Relaxed point defects in MgAl2Se4 (I-4)

Each is one defect in a periodic cell, named by the atoms that it adds and removes. Nearby atoms may have rearranged, and its site needn't be the most stable one. Unless it was free, the lattice is the bulk crystal's, which may come from another functional.

Se in place of one Mg atom (Al16Mg7Se33, charge +1, atomic moments summing to 0.6 μB), relaxed in r2SCAN+rVV10:
56
Lattice="-11.4684 0 0 0 -11.4684 0 -5.7342 -5.7342 10.6957" pbc="T T T"
Al -2.873 -8.611 0.002
Al -8.555 -2.936 0.054
Se -11.137 -0.319 0.293
Se -4.22 -9.977 1.432
Se -7.245 -7.192 1.427
Se -1.532 -7.225 1.424
Se -9.985 -4.251 1.435
Se -4.206 -4.24 1.432
Se -7.273 -1.486 1.442
Se -9.786 -9.851 1.53
Se -1.639 -1.56 1.462
Al -11.497 -8.572 2.687
Al -5.734 -8.588 2.666
Al -11.493 -2.904 2.714
Al -5.734 -2.861 2.673
Se -10.129 -12.806 3.884
Se -4.352 -12.799 3.897
Se -12.847 -10.14 3.875
Se -7.097 -10.111 3.917
Se -10.118 -7.084 3.939
Se -4.365 -7.054 3.888
Se -12.873 -4.414 3.938
Se -7.117 -4.381 3.89
Al -11.482 -11.466 5.34
Al -5.724 -11.452 5.345
Mg -2.868 -8.593 5.298
Al -5.75 -5.731 5.323
Mg -8.61 -2.854 5.319
Mg -2.884 -14.324 5.361
Mg -8.595 -8.598 5.364
Al -11.474 -5.727 5.378
Se -12.808 -12.841 6.783
Se -7.069 -12.848 6.764
Se -10.134 -10.102 6.77
Se -4.378 -10.066 6.775
Se -12.844 -7.112 6.8
Se -7.06 -7.1 6.784
Se -10.112 -4.347 6.786
Se -4.438 -4.341 6.78
Al -14.328 -11.454 7.997
Al -8.608 -11.484 7.987
Al -14.343 -5.669 7.966
Al -8.581 -5.723 8.015
Se -12.978 -15.676 9.248
Se -7.197 -15.649 9.246
Se -15.717 -12.972 9.22
Se -9.962 -13.012 9.237
Se -12.952 -9.939 9.249
Se -7.242 -9.945 9.219
Se -15.697 -7.345 9.207
Se -9.997 -7.235 9.221
Al -14.297 -14.249 10.638
Al -8.674 -8.644 10.608
Mg -11.477 -17.2 10.692
Mg -11.438 -11.477 10.675
Mg -5.758 -11.474 10.669
